Relaxed structures: Fm-3m Mg2Si(111) on Cmc21 ZrGeTe4(010)

5 cells of Mg2Si(111) on 2 of ZrGeTe4(010), with [1-21] along [100]; the film is strained by +3.2% and −0.8% in the plane and −0.4% along its normal. The learned potential PET-MAD placed the film on the substrate, for up to three pairs of terminations. DFT then relaxed up to 6 Å on each side of the interface, with the rest of the substrate held and the rest of the film rigid, and the same atoms of each slab alone.

The interface (12 Ge, 70 Mg, 35 Si, 48 Te and 12 Zr atoms), relaxed in r2SCAN+rVV10:
177
Lattice="-7.9903 0 0 -3.9951 -11.0912 0 0 0 61.44" pbc="T T F"
Te -7.984 -0.366 6.53
Te -3.989 -0.366 6.53
Te -7.988 -9.011 7.768
Te -3.993 -9.011 7.768
Te -5.997 -3.047 8.125
Te -2.002 -3.047 8.125
Zr -9.986 -11.069 8.651
Zr -5.991 -11.069 8.651
Te -9.989 -6.395 9.77
Te -5.994 -6.395 9.77
Ge -7.992 -3.4 9.886
Ge -3.997 -3.4 9.886
Ge -9.988 -8.96 10.57
Ge -5.993 -8.96 10.57
Te -7.987 -0.834 10.689
Te -3.992 -0.834 10.689
Zr -7.99 -5.539 11.796
Zr -3.995 -5.539 11.796
Te -7.99 -8.571 12.314
Te -3.995 -8.571 12.314
Te -5.993 -3.478 12.646
Te -1.998 -3.478 12.646
Te -9.988 -5.872 13.979
Te -5.993 -5.872 13.979
Te -5.993 -0.327 14.572
Te -1.998 -0.327 14.572
Te -9.988 -9.024 15.906
Te -5.993 -9.024 15.906
Te -7.99 -3.026 16.238
Te -3.995 -3.026 16.238
Zr -7.99 -11.085 16.756
Zr -3.995 -11.085 16.756
Te -7.99 -6.396 17.89
Te -3.995 -6.396 17.89
Ge -5.993 -3.427 17.988
Ge -1.998 -3.427 17.988
Ge -7.99 -8.972 18.691
Ge -3.995 -8.972 18.691
Te -5.993 -0.85 18.79
Te -1.998 -0.85 18.79
Zr -5.993 -5.539 19.923
Zr -1.998 -5.539 19.923
Te -9.988 -8.571 20.442
Te -5.993 -8.571 20.442
Te -7.99 -3.478 20.774
Te -3.995 -3.478 20.774
Te -7.99 -5.872 22.107
Te -3.995 -5.872 22.107
Te -7.99 -0.327 22.7
Te -3.995 -0.327 22.7
Te -7.99 -9.024 24.033
Te -3.995 -9.024 24.033
Te -5.993 -3.026 24.366
Te -1.998 -3.026 24.366
Zr -5.993 -0.012 24.868
Zr -2.003 -0.021 24.852
Te -10.009 -6.369 26.125
Te -6 -6.373 26.103
Ge -7.988 -3.404 26.148
Ge -4.007 -3.416 26.154
Ge -6.067 -8.996 26.717
Ge -9.986 -8.984 26.773
Te -7.989 -0.823 26.881
Te -3.991 -0.83 26.882
Zr -8 -5.527 28.127
Zr -4.019 -5.509 28.201
Te -4.083 -8.619 28.476
Te -7.993 -8.64 28.579
Te -5.974 -3.363 28.634
Te -1.985 -3.311 28.812
Te -10.01 -6.495 30.338
Te -6.105 -6.006 30.429
Mg -8.238 -4.079 30.998
Mg -4.021 -8.219 31.321
Mg -3.873 -2.957 31.367
Mg -7.883 -9.827 31.466
Mg -7.791 -0.804 31.694
Si -6.483 -7.708 32.43
Si -2.497 -0.842 32.434
Si -2.526 -5.062 32.493
Si -10.428 -9.804 32.576
Si -6.478 -2.938 32.572
Mg -9.199 -7.469 33.29
Mg -5.23 -5.248 33.271
Mg -5.104 -0.844 33.435
Mg -5.118 -9.861 33.465
Mg -1.111 -2.93 33.496
Mg -10.469 -9.731 35.24
Mg -6.471 -7.458 35.213
Mg -2.482 -5.326 35.235
Mg -6.491 -3.043 35.242
Mg -2.544 -0.836 35.224
Si -5.174 -9.7 36.144
Si -9.124 -7.5 36.1
Si -5.138 -5.275 36.095
Si -1.19 -3.072 36.157
Si -5.154 -0.846 36.182
Mg -7.818 -9.715 37.045
Mg -3.823 -7.497 37.045
Mg -7.818 -5.278 37.045
Mg -3.823 -3.06 37.045
Mg -7.818 -0.842 37.045
Mg -5.165 -9.714 38.87
Mg -9.16 -7.496 38.87
Mg -5.165 -5.278 38.87
Mg -1.169 -3.059 38.87
Mg -5.165 -0.841 38.87
Si -7.822 -9.714 39.776
Si -3.827 -7.496 39.776
Si -7.822 -5.278 39.776
Si -3.827 -3.06 39.776
Si -7.822 -0.841 39.776
Mg -10.481 -9.715 40.681
Mg -6.486 -7.497 40.681
Mg -2.491 -5.278 40.681
Mg -6.486 -3.06 40.681
Mg -2.491 -0.842 40.681
Mg -7.828 -9.714 42.505
Mg -3.833 -7.496 42.505
Mg -7.828 -5.278 42.505
Mg -3.833 -3.059 42.505
Mg -7.828 -0.841 42.505
Si -10.485 -9.714 43.411
Si -6.49 -7.496 43.411
Si -2.495 -5.278 43.411
Si -6.49 -3.06 43.411
Si -2.495 -0.841 43.411
Mg -5.155 -9.715 44.316
Mg -9.15 -7.497 44.316
Mg -5.155 -5.278 44.316
Mg -1.159 -3.06 44.316
Mg -5.155 -0.842 44.316
Mg -10.491 -9.714 46.14
Mg -6.496 -7.496 46.14
Mg -2.501 -5.278 46.14
Mg -6.496 -3.059 46.14
Mg -2.501 -0.841 46.14
Si -5.158 -9.714 47.047
Si -9.154 -7.496 47.047
Si -5.158 -5.278 47.047
Si -1.163 -3.06 47.047
Si -5.158 -0.841 47.047
Mg -7.818 -9.715 47.951
Mg -3.823 -7.497 47.951
Mg -7.818 -5.278 47.951
Mg -3.823 -3.06 47.951
Mg -7.818 -0.842 47.951
Mg -5.165 -9.714 49.776
Mg -9.16 -7.496 49.776
Mg -5.165 -5.278 49.776
Mg -1.169 -3.059 49.776
Mg -5.165 -0.841 49.776
Si -7.821 -9.714 50.661
Si -3.826 -7.496 50.661
Si -7.821 -5.277 50.661
Si -3.826 -3.059 50.661
Si -7.821 -0.841 50.661
Mg -10.482 -9.714 51.589
Mg -6.487 -7.496 51.589
Mg -2.491 -5.278 51.589
Mg -6.486 -3.059 51.589
Mg -2.491 -0.841 51.589
Mg -7.838 -9.714 53.364
Mg -3.842 -7.496 53.364
Mg -7.837 -5.278 53.364
Mg -3.842 -3.06 53.364
Mg -7.837 -0.841 53.364
Si -10.512 -9.714 54.352
Si -6.517 -7.496 54.352
Si -2.522 -5.278 54.352
Si -6.517 -3.059 54.352
Si -2.522 -0.841 54.352
Mg -5.18 -9.712 54.996
Mg -9.175 -7.494 54.996
Mg -5.18 -5.276 54.996
Mg -1.185 -3.058 54.996
Mg -5.18 -0.84 54.996

The strained slab of Fm-3m Mg2Si(111) alone (70 Mg and 35 Si atoms), relaxed in r2SCAN+rVV10:
105
Lattice="-7.9903 0 0 -3.9951 -11.0912 0 0 0 38.4" pbc="T T F"
Mg -7.815 -9.69 7.607
Mg -3.821 -7.473 7.608
Mg -7.815 -5.254 7.61
Mg -3.821 -3.036 7.608
Mg -7.815 -0.819 7.608
Si -10.474 -9.691 8.263
Si -6.479 -7.475 8.263
Si -2.486 -5.256 8.264
Si -6.479 -3.035 8.265
Si -2.484 -0.818 8.264
Mg -5.154 -9.691 9.254
Mg -9.149 -7.473 9.255
Mg -5.154 -5.254 9.255
Mg -1.159 -3.036 9.254
Mg -5.154 -0.817 9.254
Mg -10.497 -9.689 11.029
Mg -6.502 -7.471 11.029
Mg -2.506 -5.253 11.03
Mg -6.502 -3.035 11.03
Mg -2.507 -0.817 11.03
Si -5.166 -9.689 11.959
Si -9.161 -7.471 11.959
Si -5.166 -5.251 11.958
Si -1.171 -3.033 11.958
Si -5.166 -0.816 11.958
Mg -7.825 -9.689 12.841
Mg -3.829 -7.471 12.841
Mg -7.825 -5.253 12.841
Mg -3.829 -3.034 12.841
Mg -7.825 -0.816 12.841
Mg -5.171 -9.688 14.666
Mg -9.166 -7.47 14.666
Mg -5.171 -5.252 14.666
Mg -1.176 -3.034 14.666
Mg -5.171 -0.816 14.666
Si -7.829 -9.689 15.572
Si -3.833 -7.471 15.572
Si -7.829 -5.252 15.572
Si -3.833 -3.034 15.572
Si -7.829 -0.816 15.572
Mg -10.488 -9.689 16.477
Mg -6.493 -7.471 16.477
Mg -2.498 -5.253 16.477
Mg -6.493 -3.034 16.477
Mg -2.498 -0.816 16.477
Mg -7.835 -9.688 18.301
Mg -3.84 -7.47 18.301
Mg -7.835 -5.252 18.301
Mg -3.839 -3.034 18.301
Mg -7.835 -0.816 18.301
Si -10.492 -9.689 19.208
Si -6.497 -7.471 19.208
Si -2.502 -5.252 19.208
Si -6.497 -3.034 19.208
Si -2.502 -0.816 19.208
Mg -5.161 -9.689 20.112
Mg -9.156 -7.471 20.112
Mg -5.161 -5.253 20.112
Mg -1.166 -3.034 20.112
Mg -5.161 -0.816 20.112
Mg -10.498 -9.688 21.937
Mg -6.503 -7.47 21.937
Mg -2.508 -5.252 21.937
Mg -6.503 -3.034 21.937
Mg -2.508 -0.816 21.937
Si -5.165 -9.689 22.843
Si -9.16 -7.471 22.843
Si -5.165 -5.252 22.843
Si -1.17 -3.034 22.843
Si -5.165 -0.816 22.843
Mg -7.825 -9.689 23.747
Mg -3.829 -7.471 23.747
Mg -7.825 -5.253 23.747
Mg -3.829 -3.034 23.747
Mg -7.825 -0.816 23.747
Mg -5.171 -9.688 25.572
Mg -9.166 -7.47 25.572
Mg -5.171 -5.252 25.572
Mg -1.176 -3.034 25.572
Mg -5.171 -0.816 25.572
Si -7.828 -9.688 26.458
Si -3.833 -7.47 26.458
Si -7.828 -5.252 26.458
Si -3.833 -3.034 26.458
Si -7.828 -0.815 26.458
Mg -10.488 -9.689 27.386
Mg -6.493 -7.47 27.386
Mg -2.498 -5.252 27.386
Mg -6.493 -3.034 27.386
Mg -2.498 -0.816 27.386
Mg -7.844 -9.689 29.16
Mg -3.849 -7.47 29.16
Mg -7.844 -5.252 29.16
Mg -3.849 -3.034 29.16
Mg -7.844 -0.816 29.16
Si -10.518 -9.688 30.148
Si -6.523 -7.47 30.148
Si -2.528 -5.252 30.148
Si -6.523 -3.034 30.148
Si -2.528 -0.816 30.148
Mg -5.187 -9.687 30.793
Mg -9.182 -7.469 30.793
Mg -5.187 -5.25 30.793
Mg -1.192 -3.032 30.793
Mg -5.187 -0.814 30.793
